Relaxed surfaces of LiCu2P3Si3S3 (P31)

Miller indices refer to the conventional cell with roughly a = 6.4 Å, c = 18.3 Å. A slab's termination, or an adsorbate's site, needn't be the most stable one. Unless it was free, the lattice is the bulk crystal's, which may come from another functional.

A (0001) slab (6 Cu, 3 Li, 9 P, 9 S and 9 Si atoms), relaxed in r2SCAN+rVV10 with the first 12 atoms held:
36
Lattice="6.3429 0 0 -3.1714 5.4931 0 0 0 30.3305" pbc="T T F"
P 4.236 1.219 13.208
P 1.06 3.052 13.209
P -2.113 4.885 13.282
Si 2.129 1.225 14.17
Si -1.055 3.055 14.174
Si 2.11 4.876 14.173
S 2.161 1.234 16.255
S -1.06 3.061 16.261
S 2.085 4.854 16.257
Li 0.015 1.203 16.984
Cu 3.182 3.067 17.122
Cu -0.012 4.882 17.122
P 2.118 1.213 7.078
P -1.055 3.055 7.079
P 2.125 4.879 7.079
Si 0 1.228 8.009
Si 3.171 3.038 8.012
Si 0.017 4.88 8.011
S -0.011 1.248 10.143
S 3.159 3.019 10.147
S 0.04 4.881 10.146
Li -2.11 4.881 10.837
Cu 4.237 1.218 10.955
Cu 1.061 3.049 10.955
P 3.183 3.056 19.338
P -0.011 4.895 19.338
P 0.014 1.246 19.426
Si 4.231 1.223 20.254
Si 1.073 3.085 20.256
Si -2.119 4.889 20.261
S 4.252 1.174 22.398
S 1.106 3.14 22.402
S -2.171 4.882 22.406
Cu 2.102 1.235 22.54
Cu -1.042 3.05 22.54
Li 2.127 4.913 23.307

A (10-10) slab (12 Cu, 6 Li, 18 P, 18 S and 18 Si atoms), relaxed in r2SCAN+rVV10 with the first 24 atoms held:
72
Lattice="6.3429 0 0 0 18.4152 0 0 0 23.3388" pbc="T T F"
P 6.341 2.219 10.745
Si 4.237 3.183 10.748
Li 2.122 5.994 10.725
P 2.115 8.43 10.75
S 0.01 11.409 10.749
P 4.23 14.568 10.745
Cu 6.331 18.409 10.748
S 4.268 5.267 10.758
Si 0.002 9.322 10.75
Li 4.206 12.132 10.752
Si 2.11 15.46 10.754
S 2.085 17.544 10.776
P 3.169 2.218 12.571
Si 1.054 3.183 12.578
S 1.05 5.27 12.586
Cu 5.293 6.132 12.588
P 5.284 8.357 12.581
Si 3.168 9.318 12.593
S 3.159 11.403 12.625
Cu 1.062 12.27 12.567
P 1.06 14.496 12.578
Si 5.288 15.46 12.575
S 5.283 17.547 12.569
Cu 3.182 18.408 12.563
S 4.169 5.326 6.637
S 6.26 11.375 6.656
S 1.908 17.351 6.677
P 4.292 14.625 7.05
P 0.083 2.391 7.062
P 2.19 8.524 7.056
Cu 0.218 0.196 7.497
Cu 2.405 6.354 7.536
Cu 4.53 12.463 7.536
Si 2.361 15.544 7.524
Si 4.607 3.541 7.586
Si 0.341 9.579 7.595
Cu 5.081 5.959 8.683
Cu 0.849 12.039 8.686
Li 2.999 18.301 8.677
P 3.166 2.404 8.891
Si 1.018 3.227 8.891
S 0.954 5.343 8.867
P 5.251 8.397 8.914
Si 3.129 9.344 8.887
S 3.083 11.457 8.872
P 0.983 14.455 8.942
Si 5.227 15.468 8.885
S 5.208 17.577 8.918
P 0.015 2.392 14.437
Si 4.21 3.22 14.397
S 4.188 5.331 14.397
P 2.11 8.399 14.442
Si 6.309 9.313 14.421
S 6.294 11.43 14.358
P 4.163 14.463 14.408
Si 2.038 15.425 14.449
S 2.028 17.54 14.365
Cu 1.979 5.947 14.618
Cu 4.084 12.039 14.652
Li 6.188 18.309 14.669
Si 1.476 3.557 15.71
Si 3.538 9.671 15.736
Cu 3.348 0.204 15.778
Si 5.51 15.604 15.826
P 3.279 2.393 16.233
Li 5.25 6.15 16.278
P 5.365 8.65 16.298
Li 0.859 12.196 16.328
P 1.064 14.695 16.3
S 1.098 5.327 16.675
S 3.078 11.447 16.654
S 5.023 17.407 16.655
